Relaxed surfaces of NdMo2O7 (Pnma)

Miller indices refer to the conventional cell with roughly a = 5.4 Å, b = 17.6 Å, c = 5.4 Å. A slab's termination, or an adsorbate's site, needn't be the most stable one. Unless it was free, the lattice is the bulk crystal's, which may come from another functional.

A (010) slab (8 Mo, 4 Nd and 28 O atoms), relaxed in r2SCAN with the first 16 atoms held:
40
Lattice="5.4117 0 0 0 5.3699 0 0 0 32.0688" pbc="T T F"
O 1.354 2.684 13.253
O 1.352 5.369 13.253
O 4.057 0.001 13.706
O 4.06 2.686 13.706
Mo 0.01 1.342 13.898
Mo 2.696 4.027 13.898
O 0.342 1.342 15.531
O 2.364 4.027 15.531
O 3.048 1.343 16.538
O 5.07 4.028 16.538
Mo 2.715 1.342 18.171
Mo 5.402 4.027 18.171
O 1.351 2.683 18.363
O 1.354 5.368 18.363
O 4.06 0.001 18.816
O 4.057 2.686 18.816
O 0.327 1.342 7.755
O 2.378 4.027 7.755
Mo 0.011 1.343 9.387
Mo 2.695 4.028 9.387
O 4.057 0.002 9.578
O 4.061 2.687 9.578
O 1.355 2.683 10.034
O 1.351 5.368 10.034
Nd 2.74 1.34 11.646
O 5.085 1.344 11.647
O 3.033 4.029 11.647
Nd 5.378 4.025 11.646
Nd 0.034 1.345 20.422
O 2.379 1.341 20.422
O 0.327 4.026 20.422
Nd 2.672 4.03 20.422
O 4.06 0.002 22.035
O 4.057 2.686 22.035
O 1.351 2.683 22.491
O 1.355 5.368 22.491
Mo 2.717 1.342 22.682
Mo 5.4 4.027 22.682
O 3.033 1.343 24.314
O 5.084 4.028 24.314
